Relaxed structures from a DFT study of Os on C's site in C (Fd-3m)

They can include metastable forms and reference structures, such as a clean host or a free molecule. Learned potentials proposed many of the starting structures, and made any amorphous part.

A periodic cell (C215Os), relaxed in HSE06:
216
Lattice="0 0 10.6793 0 -10.6793 0 10.6793 0 0" pbc="T T T"
C 4.167 -6.837 0.28
C 2.061 -4.731 0.28
C 0.439 -10.237 0.442
C 4.007 -10.238 0.44
C 7.572 -10.242 0.442
C 2.225 -8.467 0.444
C 5.821 -8.491 0.439
C 9.34 -8.459 0.442
C 0.431 -6.673 0.444
C 7.569 -6.676 0.44
C 5.797 -4.895 0.444
C 9.339 -4.891 0.44
C 0.407 -3.076 0.439
C 4.003 -3.1 0.444
C 7.568 -3.109 0.442
C 2.221 -1.329 0.44
C 5.789 -1.33 0.442
C 9.335 -1.326 0.442
C 3.114 -9.351 1.333
C 6.692 -9.362 1.33
C 10.215 -9.362 1.335
C 4.944 -7.614 1.314
C 8.454 -7.567 1.333
Os 3.114 -5.784 1.333
C 6.681 -5.784 1.333
C 10.226 -5.784 1.333
C 1.284 -3.953 1.314
C 8.454 -4.001 1.333
C 3.114 -2.217 1.333
C 6.692 -2.206 1.335
C 10.215 -2.205 1.33
C 1.331 -0.444 1.333
C 4.897 -0.444 1.333
C 8.454 -0.444 1.333
C 1.284 -7.614 1.351
C 4.944 -3.953 1.351
C 2.222 -10.238 2.225
C 5.789 -10.237 2.223
C 9.335 -10.242 2.223
C 0.407 -8.491 2.226
C 4.003 -8.467 2.222
C 7.568 -8.459 2.223
C 5.797 -6.673 2.222
C 9.339 -6.676 2.225
C 0.431 -4.895 2.222
C 7.569 -4.891 2.225
C 2.225 -3.1 2.222
C 5.821 -3.077 2.226
C 9.34 -3.109 2.223
C 0.439 -1.33 2.223
C 4.007 -1.329 2.225
C 7.572 -1.326 2.223
C 2.061 -6.837 2.386
C 4.167 -4.731 2.386
C 1.325 -9.36 3.121
C 4.895 -9.348 3.114
C 8.452 -9.347 3.115
C 6.678 -7.565 3.114
C 10.217 -7.572 3.121
C 8.454 -5.784 3.116
C 6.69 -3.995 3.121
C 10.229 -4.003 3.114
C 1.333 -2.22 3.114
C 4.903 -2.208 3.121
C 8.456 -2.22 3.115
C 3.114 -0.444 3.116
C 6.678 -0.442 3.115
C 10.23 -0.446 3.115
C 3.096 -7.614 3.163
C 1.284 -5.802 3.163
C 4.944 -5.765 3.163
C 3.132 -3.954 3.163
C 0.439 -10.241 4.008
C 4.005 -10.237 4.008
C 7.563 -10.233 4.004
C 2.22 -8.491 4.04
C 5.784 -8.453 4.002
C 9.336 -8.459 4.008
C 0.407 -6.677 4.04
C 4.003 -6.673 4.016
C 7.568 -6.674 4.008
C 2.225 -4.895 4.016
C 5.821 -4.89 4.04
C 9.34 -4.893 4.008
C 0.445 -3.114 4.002
C 4.008 -3.077 4.04
C 7.571 -3.109 4.008
C 2.223 -1.33 4.008
C 5.789 -1.327 4.008
C 9.344 -1.334 4.004
C 3.111 -9.362 4.911
C 6.674 -9.344 4.893
C 10.231 -9.347 4.896
C 1.325 -7.572 4.909
C 4.895 -7.565 4.897
C 8.452 -7.566 4.896
C 3.114 -5.784 4.9
C 6.692 -5.781 4.911
C 10.215 -5.786 4.911
C 1.333 -4.003 4.897
C 4.903 -3.995 4.909
C 8.456 -4.001 4.896
C 3.117 -2.206 4.911
C 6.677 -2.221 4.896
C 10.233 -2.224 4.893
C 1.331 -0.446 4.896
C 4.897 -0.442 4.896
C 8.454 -0.444 4.894
C 2.223 -10.242 5.791
C 5.785 -10.233 5.782
C 9.342 -10.235 5.784
C 0.439 -8.459 5.79
C 4.005 -8.459 5.786
C 7.563 -8.455 5.782
C 2.222 -6.676 5.787
C 5.789 -6.674 5.786
C 9.335 -6.674 5.791
C 0.439 -4.893 5.786
C 4.007 -4.891 5.787
C 7.572 -4.893 5.791
C 2.223 -3.109 5.786
C 5.789 -3.109 5.79
C 9.344 -3.112 5.782
C 0.443 -1.334 5.782
C 4.005 -1.326 5.791
C 7.565 -1.333 5.784
C 1.331 -9.347 6.675
C 4.897 -9.347 6.67
C 8.454 -9.345 6.672
C 3.114 -7.567 6.673
C 6.678 -7.566 6.67
C 10.23 -7.566 6.675
C 1.331 -5.784 6.672
C 4.897 -5.784 6.673
C 8.454 -5.784 6.672
C 3.114 -4.001 6.672
C 6.678 -4.001 6.675
C 10.23 -4.001 6.67
C 1.331 -2.22 6.67
C 4.897 -2.22 6.675
C 8.454 -2.223 6.672
C 3.114 -0.444 6.672
C 6.675 -0.444 6.672
C 10.232 -0.444 6.672
C 0.443 -10.233 7.563
C 4.005 -10.242 7.554
C 7.565 -10.235 7.561
C 2.223 -8.459 7.559
C 5.789 -8.459 7.555
C 9.344 -8.455 7.563
C 0.439 -6.674 7.559
C 4.007 -6.676 7.558
C 7.572 -6.674 7.554
C 2.221 -4.891 7.558
C 5.789 -4.893 7.559
C 9.335 -4.893 7.554
C 0.439 -3.109 7.555
C 4.005 -3.109 7.559
C 7.563 -3.112 7.563
C 2.223 -1.326 7.554
C 5.785 -1.334 7.563
C 9.342 -1.333 7.561
C 3.117 -9.362 8.434
C 6.677 -9.347 8.449
C 1.333 -7.565 8.448
C 4.903 -7.572 8.436
C 8.456 -7.566 8.449
C 3.114 -5.784 8.445
C 6.692 -5.786 8.434
C 10.215 -5.781 8.434
C 1.325 -3.995 8.436
C 4.895 -4.003 8.448
C 8.452 -4.001 8.449
C 3.111 -2.205 8.434
C 10.23 -2.221 8.449
C 1.331 -0.442 8.449
C 4.897 -0.446 8.449
C 10.233 -9.344 8.452
C 6.674 -2.224 8.452
C 8.454 -0.444 8.451
C 2.223 -10.237 9.337
C 5.789 -10.241 9.337
C 9.344 -10.233 9.341
C 0.444 -8.453 9.343
C 4.008 -8.491 9.305
C 7.571 -8.459 9.337
C 2.225 -6.673 9.329
C 5.821 -6.677 9.305
C 9.34 -6.674 9.337
C 0.407 -4.89 9.305
C 4.003 -4.895 9.329
C 7.568 -4.893 9.337
C 2.22 -3.076 9.305
C 5.784 -3.114 9.343
C 9.336 -3.109 9.337
C 0.439 -1.327 9.337
C 4.005 -1.33 9.337
C 7.563 -1.334 9.341
C 4.903 -9.36 10.224
C 1.333 -9.348 10.231
C 8.456 -9.347 10.23
C 3.132 -7.614 10.182
C 6.69 -7.572 10.224
C 10.229 -7.565 10.231
C 1.284 -5.765 10.182
C 4.944 -5.802 10.182
C 8.454 -5.784 10.229
C 3.096 -3.953 10.182
C 6.678 -4.003 10.231
C 10.217 -3.995 10.224
C 1.325 -2.208 10.224
C 4.895 -2.22 10.231
C 8.452 -2.22 10.23
C 3.114 -0.444 10.229
C 6.678 -0.446 10.23
C 10.23 -0.442 10.23
